Relaxed crystal structures

Fe2GeSi (P21), relaxed in r2SCAN:
{"group": "P2_1", "cell": {"a": 4.503, "b": 4.556, "c": 4.632, "beta": 88.08}, "sites": [["Fe", "2a", 0.1443, 0.136, 0.8836], ["Fe", "2a", 0.3738, 0.8463, 0.3758], ["Ge", "2a", 0.8422, 0.8339, 0.6052], ["Si", "2a", 0.6531, 0.1592, 0.0932]]}

Fe4GeSi (P3m1), relaxed in r2SCAN:
{"group": "P3m1", "cell": {"a": 4.042, "c": 4.982}, "sites": [["Fe", "1a", 0, 0, 0], ["Fe", "1a", 0, 0, 0.4909], ["Fe", "1b", "1/3", "2/3", 0.2027], ["Fe", "1c", "2/3", "1/3", 0.8017], ["Ge", "1b", "1/3", "2/3", 0.7073], ["Si", "1c", "2/3", "1/3", 0.2888]]}

Fe3Ge2Si (P6/mmm), relaxed in r2SCAN:
{"group": "P6/mmm", "cell": {"a": 4.887, "c": 4.103}, "sites": [["Fe", "3f", 0.5, 0, 0], ["Si", "1a", 0, 0, 0], ["Ge", "2d", "1/3", "2/3", 0.5]]}

Mn2GeSi (P21), relaxed in PBEsol:
{"group": "P2_1", "cell": {"a": 4.555, "b": 4.554, "c": 4.558, "beta": 89.3}, "sites": [["Mn", "2a", 0.14, 0.136, 0.891], ["Mn", "2a", 0.3677, 0.8642, 0.3808], ["Ge", "2a", 0.8425, 0.846, 0.5961], ["Si", "2a", 0.6543, 0.1575, 0.091]]}

Fe10Ge3Si3 (P-62m), relaxed in r2SCAN:
{"group": "P-62m", "cell": {"a": 6.857, "c": 4.729}, "sites": [["Fe", "4h", "1/3", "2/3", 0.2567], ["Fe", "3f", 0.2152, 0, 0], ["Fe", "3g", 0.7627, 0, 0.5], ["Ge", "3f", 0.5922, 0, 0], ["Si", "3g", 0.3911, 0, 0.5]]}

Co4GeSi (P3m1), relaxed in r2SCAN:
{"group": "P3m1", "cell": {"a": 3.941, "c": 4.907}, "sites": [["Co", "1a", 0, 0, 0], ["Co", "1a", 0, 0, 0.4905], ["Co", "1b", "1/3", "2/3", 0.1797], ["Co", "1c", "2/3", "1/3", 0.8203], ["Ge", "1b", "1/3", "2/3", 0.6868], ["Si", "1c", "2/3", "1/3", 0.2996]]}

Co4GeSi (Pmn21), relaxed in r2SCAN:
{"group": "Pmn2_1", "cell": {"a": 3.754, "b": 4.935, "c": 7.059}, "sites": [["Co", "2a", 0, 0.7918, 0.218], ["Co", "2a", 0, 0.2818, 0.2743], ["Co", "2a", 0, 0.9284, 0.5568], ["Co", "2a", 0, 0.4162, 0.9313], ["Ge", "2a", 0, 0.453, 0.5992], ["Si", "2a", 0, 0.9542, 0.8893]]}

Co10Ge3Si3 (P-62m), relaxed in r2SCAN:
{"group": "P-62m", "cell": {"a": 6.727, "c": 4.704}, "sites": [["Co", "4h", "1/3", "2/3", 0.254], ["Co", "3f", 0.2482, 0, 0], ["Co", "3g", 0.7443, 0, 0.5], ["Ge", "3f", 0.6105, 0, 0], ["Si", "3g", 0.3884, 0, 0.5]]}

Co4GeSi (Pbam), relaxed in PBEsol:
{"group": "Pbam", "cell": {"a": 4.873, "b": 14.289, "c": 3.688}, "sites": [["Co", "2a", 0, 0, 0], ["Co", "2c", 0, 0.5, 0], ["Co", "4h", 0.8962, 0.266, 0.5], ["Co", "4h", 0.7692, 0.0895, 0.5], ["Co", "4g", 0.1191, 0.1586, 0], ["Si", "4h", 0.2548, 0.0718, 0.5], ["Ge", "4g", 0.6374, 0.1744, 0]]}

Co4GeSi (Pna21), relaxed in PBEsol:
{"group": "Pna2_1", "cell": {"a": 6.649, "b": 7.964, "c": 4.885}, "sites": [["Co", "4a", 0.7451, 0.5929, -0.0011], ["Co", "4a", 0.7431, 0.6379, 0.5], ["Co", "4a", 0.0949, 0.6447, 0.8153], ["Co", "4a", 0.4049, 0.6376, 0.1815], ["Ge", "4a", 0.0685, 0.619, 0.2952], ["Si", "4a", 0.4264, 0.6169, 0.7131]]}

Co4GeSi (Pbam), relaxed in r2SCAN:
{"group": "Pbam", "cell": {"a": 4.89, "b": 13.917, "c": 3.88}, "sites": [["Co", "2a", 0, 0, 0], ["Co", "2c", 0, 0.5, 0], ["Co", "4h", 0.9737, 0.2615, 0.5], ["Co", "4h", 0.8244, 0.0821, 0.5], ["Co", "4g", 0.1826, 0.1563, 0], ["Si", "4h", 0.3111, 0.0802, 0.5], ["Ge", "4g", 0.6969, 0.1719, 0]]}
